Relaxed crystal structures

Sc2Ni (Pnma), relaxed in r2SCAN:
{"group": "Pnma", "cell": {"a": 6.34, "b": 4.469, "c": 7.902}, "sites": [["Sc", "4c", 0.0169, 0.25, 0.1712], ["Sc", "4c", 0.1445, 0.25, 0.5825], ["Ni", "4c", 0.2383, 0.25, 0.9072]]}

NiAl2 (Pnma), relaxed in r2SCAN:
{"group": "Pnma", "cell": {"a": 5.108, "b": 3.971, "c": 7.75}, "sites": [["Al", "4c", 0.0659, 0.25, 0.1863], ["Al", "4c", 0.1693, 0.25, 0.5395], ["Ni", "4c", 0.2254, 0.25, 0.8498]]}
